Relaxed structures: P-3m1 AgScSe2(10-10) on P-3m1 La2O3(0001)

1 cell of AgScSe2(10-10) on 2 of La2O3(0001), with [1-210] along [11-20]; the film is strained by +3.1% and +1.0% in the plane and −1.5% along its normal. The learned potential PET-MAD placed the film on the substrate, for up to three pairs of terminations. DFT then relaxed up to 6 Å on each side of the interface, with the rest of the substrate held and the rest of the film rigid, and the same atoms of each slab alone.

The interface (7 Ag, 12 La, 18 O, 7 Sc and 14 Se atoms), relaxed in r2SCAN+rVV10:
58
Lattice="3.9241 0 0 0 6.7967 0 0 0 53.76" pbc="T T F"
O 3.923 2.262 6.888
O 1.961 5.66 6.888
La 1.959 1.127 7.516
La 3.921 4.525 7.516
O 0.003 0.007 9.052
O 1.965 3.405 9.052
La 3.921 2.263 10.546
La 1.959 5.662 10.546
O 1.964 1.134 11.219
O 0.002 4.532 11.219
O 0 2.266 12.985
O 1.962 5.664 12.985
La 1.962 1.133 13.643
La 0 4.531 13.643
O 0 0 15.134
O 1.962 3.398 15.134
La 0 2.266 16.624
La 1.962 5.664 16.624
O 1.962 1.133 17.282
O 0 4.531 17.282
O 0 2.278 18.991
O 1.962 5.628 19.337
La 1.962 1.196 19.744
La 0 4.428 19.817
O 1.962 2.992 21.291
O 0 0.531 21.481
O 3.924 4.722 22.255
La 1.962 5.936 22.659
La 0 2.435 22.811
O 1.962 1.376 23.943
Se 0 5.791 25.15
Sc 1.962 0.801 25.811
Ag 1.962 4.264 26.499
Se 0 2.391 26.879
Se 1.962 6.282 28.327
Sc 0 1.05 29.282
Ag 3.923 4.428 29.3
Se 1.962 2.659 30.377
Se 0.002 6.356 31.496
Sc 1.963 1.11 32.593
Ag 1.964 4.508 32.591
Se 3.924 2.659 33.691
Se 1.964 6.356 34.81
Sc 0.001 1.11 35.907
Ag 0.002 4.508 35.905
Se 1.962 2.659 37.004
Se 0.002 6.356 38.123
Sc 1.963 1.11 39.22
Ag 1.964 4.508 39.218
Se 3.924 2.659 40.318
Se 1.964 6.356 41.437
Sc 0.002 1.117 42.534
Ag 0.001 4.633 42.555
Se 1.963 2.768 43.467
Se 0.002 6.537 44.904
Ag 1.97 4.591 45.622
Sc 1.965 1.559 45.775
Se 0.004 2.919 46.886

The strained slab of P-3m1 AgScSe2(10-10) alone (7 Ag, 7 Sc and 14 Se atoms), relaxed in r2SCAN+rVV10:
28
Lattice="3.9241 0 0 0 6.7967 0 0 0 35.84" pbc="T T F"
Se 0.001 6.056 6.983
Sc 1.963 0.627 8.067
Ag 1.96 4.349 8.172
Se 0.001 2.444 8.919
Se 1.964 6.213 10.371
Ag 0.001 4.323 11.176
Sc 0.002 1.058 11.312
Se 1.964 2.631 12.389
Se 0.004 6.327 13.508
Sc 1.965 1.081 14.605
Ag 1.966 4.479 14.603
Se 0.002 2.631 15.703
Se 1.966 6.327 16.822
Sc 0.003 1.081 17.919
Ag 0.004 4.479 17.917
Se 1.964 2.631 19.017
Se 0.004 6.327 20.136
Sc 1.965 1.081 21.233
Ag 1.966 4.479 21.231
Se 0.002 2.631 22.331
Se 1.966 6.327 23.45
Sc 0.003 1.088 24.546
Ag 0.003 4.604 24.567
Se 1.965 2.739 25.479
Se 0.004 6.508 26.916
Ag 1.972 4.562 27.635
Sc 1.967 1.53 27.787
Se 0.006 2.89 28.898
